Relaxed point defects in Zr25Pd3Ge12 (I4/mcm)

Each is one defect in a periodic cell, named by the atoms that it adds and removes. Nearby atoms may have rearranged, and its site needn't be the most stable one. Unless it was free, the lattice is the bulk crystal's, which may come from another functional.

One interstitial N atom (Ge24NPd6Zr50, net moment 10.1 μB), relaxed in r2SCAN with the lattice free:
81
Lattice="-0.0143 10.799 -0.0009 5.3897 5.3856 -13.6629 -21.5928 0.0414 27.322" pbc="T T T"
Ge 3.608 12.53 -10.984
Zr 3.09 6.196 -8.189
N 1.115 6.541 -8.21
Zr 2.31 11.637 -8.186
Ge 1.659 14.359 -8.232
Zr 0.016 5.444 -6.791
Zr 0.854 13.191 -5.48
Zr -0.904 8.451 -5.419
Ge 1.718 7.146 -5.207
Pd -0.022 10.822 -4.131
Zr -0.019 5.409 -3.997
Zr -2.364 9.951 -2.76
Ge -1.766 7.163 -2.665
Zr 0.842 8.465 -2.691
Zr -0.889 13.158 -2.748
Zr -3.084 15.353 -2.749
Ge -0.018 10.815 -1.442
Zr -0.02 5.409 -1.321
Zr -2.327 11.672 -0.052
Zr -4.571 13.916 -0.052
Ge -1.765 3.664 -0.009
Zr -3.11 6.278 -0.003
Zr -0.887 8.502 0.006
Ge -3.677 9.071 -0.031
Zr -5.419 10.824 1.284
Ge -5.422 5.425 1.424
Ge -3.648 1.782 2.461
Zr -3.096 4.537 2.728
Zr -4.562 7.778 2.729
Ge -7.165 9.079 2.663
Zr -2.372 9.944 2.688
Zr -6.3 13.872 2.686
Zr -5.394 10.85 4.023
Pd -5.462 5.44 4.12
Ge -9.118 7.127 5.434
Ge -7.272 12.514 5.429
Zr -4.621 3.131 5.473
Zr -7.819 4.515 5.482
Zr -6.319 7.794 5.477
Zr -8.45 9.926 5.476
Pd -5.459 5.44 6.838
Pd -10.805 10.786 6.837
Ge -9.105 3.692 8.23
Zr -7.799 6.305 8.177
Zr -9.94 8.446 8.177
Ge -7.14 9.105 8.231
Zr -8.44 11.709 8.181
Zr -11.725 13.173 8.197
Pd -10.809 10.834 9.53
Zr -10.827 5.418 9.606
Zr -9.945 2.379 10.917
Zr -13.867 6.301 10.916
Ge -9.068 7.178 10.944
Zr -11.68 8.492 10.902
Zr -13.167 11.698 10.969
Ge -12.574 14.485 10.988
Ge -10.817 10.839 12.219
Zr -10.812 5.434 12.273
Ge -12.562 7.18 13.631
Zr -11.676 2.346 13.654
Zr -13.9 4.571 13.653
Zr -15.354 7.747 13.658
Zr -13.131 9.97 13.666
Ge -14.482 12.578 13.683
Zr -16.235 10.825 15.011
Ge -16.208 5.436 15.085
Ge -14.489 9.076 16.339
Zr -13.166 0.896 16.405
Zr -15.352 3.081 16.404
Zr -13.855 6.296 16.391
Zr -17.097 7.762 16.388
Zr -16.246 10.815 17.708
Pd -16.194 5.396 17.781
Zr -17.119 3.04 19.143
Zr -15.383 7.779 19.137
Ge -17.982 9.079 19.092
Zr -16.248 10.814 20.497
Ge -17.943 1.754 21.891
Zr -18.57 4.566 21.904
Zr -19.275 9.947 21.858
Ge -19.859 3.704 24.658
